Relaxed structures from a DFT study of these cases:
- the reaction O-H* + Ru(PhEt)(Et-chd) → O-Ru(Et-chd)(PhEt·H)* (Ru(PhEt)(Et-chd) = (1-ethyl-1,4-cyclohexadiene)(ethylbenzene)ruthenium) on methylated amorphous SiO2 (a model of SiOCH), with 2.8 Si-CH3 and 1.4 OH per nm²
- the reaction Ru(PhEt)(Et-chd) → Ru(PhEt)* + Et-chd (Ru(PhEt)(Et-chd) = (1-ethyl-1,4-cyclohexadiene)(ethylbenzene)ruthenium) on methylated amorphous SiO2 (a model of SiOCH), with 2.8 Si-CH3 and 1.4 OH per nm²
- the reaction O-H* + Ru(PhEt)(Et-chd) → O-Ru(PhEt)(Et-chd·H)* (Ru(PhEt)(Et-chd) = (1-ethyl-1,4-cyclohexadiene)(ethylbenzene)ruthenium) on methylated amorphous SiO2 (a model of SiOCH), with 2.8 Si-CH3 and 1.4 OH per nm²
- (1-ethyl-1,4-cyclohexadiene)(ethylbenzene)ruthenium adsorbed on methylated amorphous SiO2 (a model of SiOCH), with 2.8 Si-CH3 and 1.4 OH per nm²

They can include metastable forms and reference structures, such as a clean host or a free molecule. Learned potentials proposed many of the starting structures, and made any amorphous part.

A slab (C4H20O56Si29), relaxed in r2SCAN+rVV10 with the first 34 atoms held:
109
Lattice="12.0481 0 0 -0.1842 12.0409 0 0 0 35" pbc="T T F"
H 6.495 8.504 6
H 1.397 2.37 6.221
H 5.891 4.253 6.189
H 11.44 11.547 6.236
O 0.269 11.59 6.618
O 0.771 2.226 6.933
O 8.161 3.645 7.092
H 10.634 4.226 7.212
Si 6.606 3.958 7.436
Si 6.571 8.685 7.449
Si 0.771 0.764 7.654
O 7.192 10.182 7.744
H 2.94 4.14 7.884
Si 9.444 3.98 8.027
O 5.941 2.668 8.148
O 7.549 7.546 8.092
O 5.076 8.57 8.086
O 2.237 0.405 8.21
O 6.488 5.182 8.481
O 9.145 0.083 8.704
O 11.695 0.874 8.784
O 9.067 5.368 8.81
O 3.884 10.753 8.875
O 9.703 2.679 8.951
Si 7.654 6.183 8.968
Si 7.948 10.878 9
Si 3.326 0.06 9.346
Si 10.2 1.178 9.301
Si 4.285 9.267 9.312
O 8.806 9.659 9.647
O 2.968 8.441 9.835
O 6.863 11.426 10.101
O 5.329 9.28 10.562
O 2.308 11.819 10.685
Si 3.014 4.297 9.332
O 3.009 5.892 9.471
O 4.473 1.164 9.663
Si 5.367 2.515 9.671
O 4.383 3.745 9.99
O 1.801 3.595 10.152
O 7.306 6.465 10.516
Si 2.849 7.024 10.582
O 6.538 2.628 10.81
O 10.325 1.084 10.903
Si 9.203 9.481 11.211
O 1.408 6.794 11.294
O 11.728 3.256 11.548
O 10.682 10.027 11.472
O 4.136 7.033 11.583
Si 1.299 3.315 11.669
O 9.019 7.969 11.72
Si 7.093 11.466 11.715
Si 10.468 2.326 11.932
O 9.043 3.151 11.875
Si 4.968 8.403 11.919
Si 7.578 2.412 12.039
Si 7.673 7.093 11.953
Si 2.008 0.295 12.131
O 7.931 0.846 12.064
O 8.182 10.355 12.096
O 1.967 1.928 12.218
O 0.318 11.83 12.334
O 6.409 7.968 12.517
O 1.689 4.575 12.643
O 5.864 11.261 12.744
Si 1.16 6.122 12.757
Si 11.439 10.598 12.776
O 3.972 9.249 12.867
O 7.999 5.964 13.035
O 0.281 9.348 13.275
O 2.736 11.621 13.264
O 10.764 1.8 13.418
O 11.701 6.127 13.361
O 7.072 2.761 13.539
H 9.214 3.893 13.737
O 1.936 7.17 13.745
O 10.419 11.229 13.888
Si 3.353 10.281 13.957
Si 1.135 8.477 14.345
Si 5.964 11.247 14.411
Si 10.312 0.685 14.503
O 9.171 4.28 14.622
Si 8.501 5.772 14.575
H 7.04 9.111 14.736
H 8.272 10.364 14.709
O 8.773 1.011 14.834
O 6.222 0.73 14.924
Si 7.376 1.867 14.91
Si 11.3 6.482 14.94
O 2.255 9.51 14.881
O 4.529 10.714 14.949
O 9.709 6.81 14.953
C 7.269 10.129 15.054
H 6.232 5.46 15.435
O 0.058 7.859 15.38
C 7.101 6.049 15.729
H 6.816 7.103 15.702
H 11.426 4.171 15.776
O 11.135 0.861 15.885
H 11.982 0.423 15.976
H 0.877 5.072 16.077
C 11.834 5.136 16.072
H 7.255 10.158 16.147
C 7.24 2.769 16.499
H 6.326 3.362 16.548
H 8.095 3.408 16.697
H 7.359 5.804 16.76
H 11.516 5.348 17.096
H 7.182 2.01 17.283

A slab (C20H42O56RuSi29), relaxed in r2SCAN+rVV10 with the first 34 atoms held:
148
Lattice="12.0481 0 0 -0.1842 12.0409 0 0 0 35" pbc="T T F"
H 6.495 8.504 6
H 1.397 2.37 6.221
H 5.891 4.253 6.189
H 11.44 11.547 6.236
O 0.269 11.59 6.618
O 0.771 2.226 6.933
O 8.161 3.645 7.092
H 10.634 4.226 7.212
Si 6.606 3.958 7.436
Si 6.571 8.685 7.449
Si 0.771 0.764 7.654
O 7.192 10.182 7.744
H 2.94 4.14 7.884
Si 9.444 3.98 8.027
O 5.941 2.668 8.148
O 7.549 7.546 8.092
O 5.076 8.57 8.086
O 2.237 0.405 8.21
O 6.488 5.182 8.481
O 9.145 0.083 8.704
O 11.695 0.874 8.784
O 9.067 5.368 8.81
O 3.884 10.753 8.875
O 9.703 2.679 8.951
Si 7.654 6.183 8.968
Si 7.948 10.878 9
Si 3.326 0.06 9.346
Si 10.2 1.178 9.301
Si 4.285 9.267 9.312
O 8.806 9.659 9.647
O 2.968 8.441 9.835
O 6.863 11.426 10.101
O 5.329 9.28 10.562
O 2.308 11.819 10.685
Si 3.017 4.294 9.331
O 3.022 5.891 9.458
O 4.476 1.162 9.663
Si 5.371 2.513 9.671
O 4.384 3.741 9.993
O 1.801 3.604 10.156
O 7.303 6.465 10.513
Si 2.85 7.019 10.57
O 6.547 2.633 10.805
O 10.319 1.08 10.906
Si 9.192 9.489 11.219
O 1.402 6.785 11.267
O 11.728 3.232 11.546
O 10.657 10.057 11.5
O 4.131 7.027 11.579
Si 1.294 3.306 11.669
O 9.019 7.97 11.722
Si 7.082 11.47 11.713
O 9.054 3.139 11.907
Si 7.675 7.091 11.945
Si 4.969 8.393 11.911
Si 10.477 2.299 11.965
Si 7.584 2.409 12.038
Si 2.001 0.297 12.128
O 7.931 0.843 12.054
O 8.144 10.336 12.102
O 1.986 1.931 12.217
O 0.306 11.855 12.326
O 6.406 7.956 12.515
O 1.661 4.574 12.647
Si 1.134 6.118 12.725
O 5.843 11.293 12.739
Si 11.421 10.637 12.801
O 3.987 9.241 12.868
O 7.993 5.956 13.025
O 0.294 9.379 13.248
O 2.731 11.601 13.246
O 11.662 6.156 13.306
O 10.793 1.803 13.453
O 7.049 2.748 13.534
O 1.906 7.159 13.724
H 9.219 3.885 13.772
Si 3.353 10.274 13.945
O 10.424 11.246 13.929
Si 1.126 8.483 14.303
Si 5.948 11.252 14.401
H 7.067 9.118 14.534
Si 10.377 0.715 14.605
O 9.14 4.289 14.648
Si 8.477 5.779 14.568
O 8.772 1.003 14.789
H 8.254 10.395 14.762
Si 7.39 1.854 14.894
Si 11.271 6.508 14.883
O 9.68 6.832 14.94
O 2.272 9.47 14.863
O 4.515 10.721 14.949
O 6.231 0.716 14.961
C 7.238 10.088 15.001
H 1.543 0.695 15.253
O 0.029 7.883 15.337
H 6.197 5.513 15.421
H 11.372 4.207 15.73
C 7.078 6.083 15.72
H 6.815 7.143 15.693
O 11.182 0.912 15.934
H 0.858 5.067 15.964
C 11.818 5.162 16.002
H 7.131 9.969 16.082
H 3.004 0.708 16.224
C 1.908 0.747 16.278
H 0.771 2.587 16.26
C 7.245 2.773 16.482
H 6.391 3.45 16.475
H 1.29 10.628 16.573
H 8.143 3.334 16.726
H 9.561 9.652 16.73
H 7.328 5.826 16.75
H 8.423 11.86 16.782
C 1.417 2.047 16.946
H 11.545 5.389 17.034
C 1.242 11.596 17.055
H 2.27 2.696 17.187
H 7.058 2.03 17.261
H 11.8 8.538 17.553
C 9.713 10.328 17.563
C 9.045 11.57 17.618
Ru 11.448 0.001 17.794
C 0.667 1.718 18.225
H 11.275 3.298 18.164
H 9.664 7.449 18.206
H 1.432 4.47 18.412
C 11.395 8.716 18.55
C 1.257 11.628 18.455
H 8.931 1.425 18.636
C 10.661 10.024 18.565
C 9.433 0.467 18.652
C -0.026 2.905 18.861
C 10.466 7.562 18.938
H 11.019 6.623 18.983
H 1.348 10.702 19.012
C 1.607 0.921 19.128
H 2.648 1.289 19.155
H 0.189 8.759 19.245
C 0.94 4.021 19.275
C 10.344 0.135 19.69
C 10.816 10.932 19.66
H 11.479 2.581 19.754
H 0.414 4.814 19.811
H 1.718 3.636 19.939
H 10.009 7.733 19.915
H 1.241 0.883 20.16
H 11.533 10.692 20.437
H 10.522 0.817 20.511

A slab (C20H42O56RuSi29), relaxed in r2SCAN+rVV10 with the first 34 atoms held:
148
Lattice="12.0481 0 0 -0.1842 12.0409 0 0 0 35" pbc="T T F"
H 6.495 8.504 6
H 1.397 2.37 6.221
H 5.891 4.253 6.189
H 11.44 11.547 6.236
O 0.269 11.59 6.618
O 0.771 2.226 6.933
O 8.161 3.645 7.092
H 10.634 4.226 7.212
Si 6.606 3.958 7.436
Si 6.571 8.685 7.449
Si 0.771 0.764 7.654
O 7.192 10.182 7.744
H 2.94 4.14 7.884
Si 9.444 3.98 8.027
O 5.941 2.668 8.148
O 7.549 7.546 8.092
O 5.076 8.57 8.086
O 2.237 0.405 8.21
O 6.488 5.182 8.481
O 9.145 0.083 8.704
O 11.695 0.874 8.784
O 9.067 5.368 8.81
O 3.884 10.753 8.875
O 9.703 2.679 8.951
Si 7.654 6.183 8.968
Si 7.948 10.878 9
Si 3.326 0.06 9.346
Si 10.2 1.178 9.301
Si 4.285 9.267 9.312
O 8.806 9.659 9.647
O 2.968 8.441 9.835
O 6.863 11.426 10.101
O 5.329 9.28 10.562
O 2.308 11.819 10.685
Si 3.011 4.297 9.332
O 2.998 5.892 9.471
O 4.474 1.165 9.664
Si 5.368 2.517 9.673
O 4.382 3.747 9.989
O 1.8 3.596 10.156
O 7.298 6.471 10.511
Si 2.845 7.024 10.583
O 6.539 2.636 10.814
O 10.322 1.082 10.905
Si 9.2 9.48 11.214
O 1.408 6.799 11.305
O 10.676 10.031 11.481
O 11.73 3.242 11.557
O 4.137 7.028 11.577
Si 1.3 3.313 11.674
O 9.013 7.966 11.722
Si 7.09 11.464 11.714
Si 10.473 2.311 11.948
O 9.049 3.142 11.899
Si 7.664 7.094 11.948
Si 4.966 8.398 11.914
Si 7.577 2.41 12.046
Si 2.008 0.3 12.128
O 7.926 0.845 12.054
O 8.177 10.353 12.099
O 1.983 1.932 12.221
O 0.312 11.85 12.317
O 6.405 7.973 12.518
O 1.676 4.575 12.65
O 5.863 11.259 12.745
Si 1.149 6.12 12.763
Si 11.452 10.608 12.772
O 3.965 9.243 12.857
O 7.962 5.95 13.023
O 0.331 9.365 13.226
O 2.732 11.611 13.255
O 10.784 1.785 13.433
O 11.685 6.143 13.357
O 7.066 2.744 13.549
H 9.227 3.91 13.735
O 1.926 7.157 13.764
Si 3.352 10.275 13.946
O 10.456 11.219 13.913
Si 1.135 8.484 14.324
Si 5.969 11.23 14.41
Si 10.325 0.675 14.526
O 9.18 4.307 14.616
Si 8.478 5.783 14.56
H 7.05 9.088 14.711
H 8.275 10.35 14.71
O 8.762 0.964 14.789
O 6.224 0.706 14.946
Si 7.384 1.838 14.909
Si 11.251 6.541 14.917
O 9.66 6.867 14.898
O 2.267 9.494 14.878
O 4.529 10.698 14.943
C 7.271 10.103 15.046
H 1.178 2.328 15.128
H 3.23 0.89 15.304
O 0.015 7.92 15.343
H 2.322 3.616 15.502
H 6.24 5.401 15.478
C 7.092 6.027 15.741
H 6.768 7.07 15.712
H 11.413 4.25 15.773
O 11.045 0.88 15.947
C 1.92 2.652 15.862
C 2.971 1.588 16.089
C 11.733 5.235 16.108
H 7.251 10.117 16.138
H 11.982 0.735 16.154
H 0.768 5.225 16.244
C 7.301 2.738 16.504
H 6.385 3.323 16.591
H 8.162 3.38 16.667
H 0.53 10.404 16.704
H 7.387 5.799 16.766
H 11.283 5.427 17.085
H 4.805 1.277 17.205
C 3.867 1.816 17.161
H 2.963 10.141 17.162
H 7.279 1.978 17.289
C 1.331 2.687 17.258
H 0.266 2.836 17.401
H 3.918 4.021 17.399
H 5.247 11.225 17.52
C 0.961 10.839 17.597
Ru 2.135 0.806 17.933
H 4.992 9.52 17.866
C 2.347 10.659 17.882
C 3.685 3.092 17.952
C 2.225 2.926 18.335
C 5.274 10.475 18.311
H 11.157 11.724 18.28
C 0.155 11.553 18.501
H 6.302 10.383 18.666
H 4.309 3.082 18.85
H 1.243 5.453 18.886
C 2.919 11.128 19.093
H 2.878 5.337 19.534
C 4.356 10.861 19.462
C 0.928 0.094 19.646
C 1.747 3.481 19.647
C 1.847 5.008 19.68
H 0.71 3.175 19.816
H 4.746 11.75 19.965
C 2.115 11.904 19.955
H 4.363 10.062 20.214
H 0.327 0.708 20.305
H 2.341 3.063 20.468
H 1.501 5.409 20.635
H 2.726 0.278 20.861

A slab (C4H20O56Si29), relaxed in r2SCAN+rVV10 with the first 34 atoms held:
109
Lattice="12.0481 0 0 -0.1842 12.0409 0 0 0 35" pbc="T T F"
H 6.495 8.504 6
H 1.397 2.37 6.221
H 5.891 4.253 6.189
H 11.44 11.547 6.236
O 0.269 11.59 6.618
O 0.771 2.226 6.933
O 8.161 3.645 7.092
H 10.634 4.226 7.212
Si 6.606 3.958 7.436
Si 6.571 8.685 7.449
Si 0.771 0.764 7.654
O 7.192 10.182 7.744
H 2.94 4.14 7.884
Si 9.444 3.98 8.027
O 5.941 2.668 8.148
O 7.549 7.546 8.092
O 5.076 8.57 8.086
O 2.237 0.405 8.21
O 6.488 5.182 8.481
O 9.145 0.083 8.704
O 11.695 0.874 8.784
O 9.067 5.368 8.81
O 3.884 10.753 8.875
O 9.703 2.679 8.951
Si 7.654 6.183 8.968
Si 7.948 10.878 9
Si 3.326 0.06 9.346
Si 10.2 1.178 9.301
Si 4.285 9.267 9.312
O 8.806 9.659 9.647
O 2.968 8.441 9.835
O 6.863 11.426 10.101
O 5.329 9.28 10.562
O 2.308 11.819 10.685
Si 3.014 4.297 9.332
O 3.009 5.892 9.471
O 4.473 1.163 9.662
Si 5.368 2.514 9.671
O 4.383 3.745 9.99
O 1.801 3.597 10.152
O 7.307 6.465 10.516
Si 2.85 7.024 10.582
O 6.538 2.626 10.81
O 10.325 1.085 10.903
Si 9.203 9.48 11.211
O 1.409 6.793 11.294
O 11.727 3.256 11.548
O 10.684 10.026 11.468
O 4.136 7.033 11.584
Si 1.299 3.316 11.669
O 9.019 7.968 11.72
Si 7.093 11.465 11.715
Si 10.469 2.326 11.933
O 9.043 3.15 11.875
Si 4.968 8.403 11.919
Si 7.578 2.411 12.039
Si 7.674 7.092 11.953
Si 2.008 0.296 12.132
O 7.931 0.845 12.065
O 8.183 10.354 12.096
O 1.967 1.929 12.217
O 0.318 11.83 12.333
O 6.409 7.968 12.517
O 1.688 4.575 12.644
O 5.864 11.259 12.743
Si 1.16 6.122 12.757
Si 11.44 10.597 12.773
O 3.972 9.248 12.867
O 8 5.965 13.036
O 0.282 9.346 13.271
O 2.737 11.622 13.264
O 10.766 1.799 13.418
O 11.701 6.131 13.36
O 7.072 2.759 13.54
H 9.207 3.891 13.742
O 1.937 7.17 13.746
O 10.416 11.223 13.884
Si 3.354 10.282 13.956
Si 1.137 8.477 14.343
Si 5.967 11.243 14.41
Si 10.318 0.681 14.501
O 9.167 4.28 14.625
Si 8.501 5.773 14.577
H 7.057 9.109 14.712
H 8.276 10.373 14.718
O 8.781 1.017 14.839
O 6.23 0.725 14.925
Si 7.379 1.865 14.911
Si 11.301 6.485 14.94
O 2.255 9.511 14.88
O 4.531 10.713 14.949
O 9.71 6.811 14.955
C 7.272 10.123 15.05
H 6.23 5.469 15.435
O 0.058 7.864 15.379
C 7.101 6.055 15.731
H 6.821 7.11 15.704
H 11.431 4.175 15.775
O 11.165 0.844 15.87
H 11.91 0.259 16.015
H 0.883 5.074 16.07
C 11.84 5.14 16.071
H 7.247 10.135 16.142
C 7.229 2.77 16.497
H 6.314 3.36 16.534
H 8.081 3.412 16.702
H 7.357 5.807 16.761
H 11.528 5.351 17.096
H 7.163 2.014 17.282
